Relaxed structures: P63mc AlN(11-20) on Pna21 MgGeN2(010)

1 cell of AlN(11-20) on 1 of MgGeN2(010), with [0001] along [001]; the film is strained by +3.8% and +2.2% in the plane and −1.3% along its normal. The learned potential PET-MAD placed the film on the substrate, for up to three pairs of terminations. DFT then relaxed up to 6 Å on each side of the interface, with the rest of the substrate held and the rest of the film rigid, and the same atoms of each slab alone.

The interface (24 Al, 12 Ge, 12 Mg and 48 N atoms), relaxed in r2SCAN+rVV10:
96
Lattice="5.1618 0 0 0 5.4905 0 0 0 50.4" pbc="T T F"
N 3.082 2.248 6.918
Mg 5.083 2.253 7.077
N 0.708 0.36 7.194
Ge 2.46 0.684 7.354
Mg 2.57 3.246 8.646
N 3.285 5.142 8.598
Ge 5.141 5.087 8.703
N 0.475 3.3 8.812
N 0.487 0.559 10.23
Ge 5.115 2.349 10.341
Mg 2.586 0.473 10.399
N 3.26 2.425 10.461
N 0.681 3.075 11.878
Ge 2.541 3.15 12.001
Mg 0 5.024 11.983
N 3.069 4.941 12.117
N 3.069 2.195 13.522
Ge 2.541 0.405 13.638
Mg 0 2.278 13.655
N 0.681 0.33 13.761
N 3.262 5.161 15.175
Mg 2.58 3.212 15.28
Ge 5.122 5.086 15.298
N 0.488 3.295 15.413
N 0.488 0.55 16.819
Ge 5.122 2.34 16.934
Mg 2.58 0.467 16.952
N 3.262 2.415 17.057
N 0.681 3.075 18.471
Ge 2.541 3.15 18.594
Mg 0 5.024 18.577
N 3.069 4.941 18.71
N 3.069 2.195 20.116
Ge 2.541 0.405 20.231
Mg 0 2.278 20.249
N 0.684 0.328 20.351
N 3.264 5.153 21.754
Mg 2.582 3.208 21.877
Ge 5.117 5.089 21.883
N 0.491 3.301 22.031
N 0.489 0.556 23.386
Mg 2.573 0.459 23.529
Ge 5.115 2.329 23.531
N 3.259 2.398 23.653
N 0.674 3.038 25.121
Mg 5.151 5.046 25.148
Ge 2.579 3.198 25.172
N 3.06 4.953 25.243
Al 2.521 0.424 26.747
Al 0.007 2.24 26.74
N 3.208 2.26 26.707
N 0.642 0.51 26.826
N 0.623 3.228 28.242
Al 2.562 3.217 28.265
N 3.205 5.013 28.279
Al 5.144 5.04 28.271
N 0.62 0.473 29.815
Al 2.559 0.457 29.799
N 3.203 2.268 29.779
Al 5.151 2.279 29.785
N 0.622 3.215 31.318
Al 2.566 3.205 31.319
N 3.202 5.013 31.327
Al 5.145 5.024 31.328
N 0.622 0.468 32.853
Al 2.567 0.46 32.853
N 3.202 2.27 32.853
Al 5.147 2.278 32.853
N 0.622 3.213 34.384
Al 2.567 3.205 34.384
N 3.202 5.016 34.384
Al 5.147 5.024 34.384
N 0.622 0.468 35.915
Al 2.567 0.46 35.915
N 3.202 2.27 35.915
Al 5.147 2.278 35.915
N 0.622 3.213 37.446
Al 2.567 3.205 37.446
N 3.202 5.016 37.446
Al 5.147 5.024 37.447
N 0.624 0.471 38.975
Al 2.566 0.461 38.974
N 3.204 2.268 38.975
Al 5.146 2.278 38.974
N 0.622 3.204 40.504
Al 2.569 3.209 40.484
N 3.202 5.024 40.503
Al 5.149 5.02 40.485
N 0.638 0.472 42.054
Al 2.582 0.473 42.085
N 3.217 2.266 42.054
Al 5.16 2.265 42.087
Al 2.465 3.387 43.346
Al 5.045 4.84 43.344
N 0.691 3.244 43.502
N 3.271 4.984 43.503

The strained slab of P63mc AlN(11-20) alone (24 Al and 24 N atoms), relaxed in r2SCAN+rVV10:
48
Lattice="5.1618 0 0 0 5.4905 0 0 0 30.24" pbc="T T F"
N 0.685 0.501 6.754
N 3.266 2.24 6.754
Al 2.463 0.64 6.914
Al 5.044 2.102 6.915
N 0.635 3.219 8.212
Al 2.58 3.217 8.176
N 3.216 5.013 8.212
Al 5.16 5.014 8.176
N 0.619 0.462 9.762
Al 2.567 0.464 9.776
N 3.199 2.279 9.763
Al 5.148 2.277 9.776
N 0.623 3.217 11.293
Al 2.566 3.206 11.289
N 3.204 5.015 11.293
Al 5.147 5.026 11.289
N 0.621 0.47 12.823
Al 2.566 0.462 12.823
N 3.201 2.272 12.823
Al 5.146 2.28 12.823
N 0.621 3.215 14.354
Al 2.566 3.207 14.354
N 3.201 5.017 14.354
Al 5.146 5.025 14.354
N 0.621 0.47 15.885
Al 2.566 0.462 15.885
N 3.201 2.272 15.885
Al 5.146 2.28 15.885
N 0.621 3.215 17.416
Al 2.566 3.207 17.416
N 3.201 5.017 17.416
Al 5.146 5.025 17.416
N 0.624 0.472 18.945
Al 2.566 0.462 18.944
N 3.204 2.27 18.945
Al 5.146 2.279 18.944
N 0.621 3.206 20.474
Al 2.568 3.21 20.454
N 3.202 5.025 20.473
Al 5.149 5.021 20.455
N 0.637 0.474 22.024
N 3.216 2.268 22.024
Al 2.581 0.475 22.055
Al 5.16 2.267 22.057
Al 2.464 3.389 23.316
Al 5.044 4.841 23.313
N 0.69 3.245 23.472
N 3.271 4.986 23.473

The interface (24 Al, 12 Ge, 12 Mg and 48 N atoms), relaxed in r2SCAN+rVV10:
96
Lattice="5.1618 0 0 0 5.4905 0 0 0 50.4" pbc="T T F"
N 0.663 3.072 6.919
Mg 5.101 4.936 7.069
N 3.093 4.948 7.203
Ge 2.328 3.316 7.337
N 3.085 2.194 8.574
Ge 2.533 0.418 8.688
Mg 5.147 2.266 8.668
N 0.681 0.328 8.807
N 3.261 5.176 10.228
Mg 2.581 3.223 10.369
Ge 5.119 5.089 10.353
N 0.478 3.295 10.463
N 0.488 0.55 11.872
Mg 2.58 0.467 12.005
Ge 5.122 2.34 11.988
N 3.262 2.415 12.111
N 0.681 3.075 13.525
Ge 2.541 3.15 13.648
Mg 0 5.024 13.63
N 3.069 4.941 13.763
N 3.069 2.195 15.169
Ge 2.541 0.405 15.284
Mg 0 2.278 15.302
N 0.681 0.33 15.407
N 3.262 5.161 16.821
Mg 2.58 3.212 16.927
Ge 5.122 5.086 16.944
N 0.488 3.295 17.06
N 0.488 0.55 18.465
Mg 2.58 0.467 18.599
Ge 5.122 2.34 18.581
N 3.262 2.415 18.704
N 0.681 3.075 20.118
Ge 2.541 3.15 20.241
Mg 0 5.024 20.223
N 3.065 4.938 20.351
N 3.07 2.188 21.747
Ge 2.548 0.402 21.87
Mg 5.159 2.273 21.893
N 0.689 0.326 22.026
N 3.269 5.143 23.388
Mg 2.582 3.199 23.507
Ge 5.115 5.06 23.54
N 0.497 3.277 23.658
N 0.462 0.506 25.125
Mg 2.59 0.471 25.158
Ge 5.064 2.348 25.167
N 3.241 2.389 25.235
N 0.628 3.21 26.703
Al 2.595 3.224 26.749
Al 5.092 5.039 26.735
N 3.223 4.971 26.826
N 0.624 0.475 28.239
Al 2.572 0.454 28.269
N 3.2 2.262 28.282
Al 5.132 2.273 28.268
N 0.62 3.227 29.777
Al 2.568 3.216 29.796
N 3.199 5.023 29.816
Al 5.138 5.036 29.786
N 0.618 0.485 31.316
Al 2.562 0.475 31.326
N 3.2 2.283 31.329
Al 5.142 2.295 31.32
N 0.619 3.231 32.853
Al 2.563 3.223 32.852
N 3.199 5.033 32.853
Al 5.144 5.041 32.853
N 0.619 0.485 34.384
Al 2.563 0.478 34.383
N 3.199 2.288 34.384
Al 5.144 2.296 34.384
N 0.619 3.231 35.915
Al 2.563 3.223 35.914
N 3.199 5.033 35.915
Al 5.144 5.041 35.915
N 0.619 0.485 37.446
Al 2.563 0.478 37.446
N 3.199 2.288 37.446
Al 5.144 2.296 37.446
N 0.621 3.233 38.975
Al 2.563 3.223 38.973
N 3.201 5.031 38.975
Al 5.143 5.041 38.974
N 0.619 0.476 40.504
Al 2.566 0.481 40.484
N 3.199 2.296 40.502
Al 5.146 2.292 40.484
N 0.635 3.235 42.054
Al 2.578 3.236 42.085
N 3.214 5.029 42.054
Al 5.157 5.028 42.086
Al 2.462 0.659 43.345
Al 5.041 2.112 43.343
N 0.687 0.516 43.502
N 3.268 2.257 43.502
